Relaxed structures: MgSe/CdSe on CdS0.375Se0.625(001)

Each layer is strained to the substrate's lattice, and an alloy is one quasirandom cell.

Bulk CdSe, strained in its (001) plane (CdSe), relaxed in r2SCAN+rVV10:
{"group": "I-4m2", "cell": {"a": 4.257, "c": 6.255}, "sites": [["Cd", "2d", 0, 0.5, 0.75], ["Se", "2b", 0, 0, 0.5]]}

A superlattice of the two layers (6 Cd, 6 Mg and 12 Se atoms), relaxed in r2SCAN:
24
Lattice="4.2575 0 0 0 4.2575 0 0 0 36.1674" pbc="T T T"
Mg 0 0 0.72
Se 2.129 0 2.168
Mg 2.129 2.129 3.615
Se 0 2.129 5.062
Mg 0 0 6.508
Se 2.129 0 7.954
Mg 2.129 2.129 9.4
Se 0 2.129 10.844
Mg 0 0 12.289
Se 2.129 0 13.733
Mg 2.129 2.129 15.176
Se 0 2.129 16.605
Cd 0 0 18.183
Se 2.129 0 19.752
Cd 2.129 2.129 21.32
Se 0 2.129 22.888
Cd 0 0 24.456
Se 2.129 0 26.025
Cd 2.129 2.129 27.594
Se 0 2.129 29.164
Cd 0 0 30.734
Se 2.129 0 32.304
Cd 2.129 2.129 33.876
Se 0 2.129 35.454
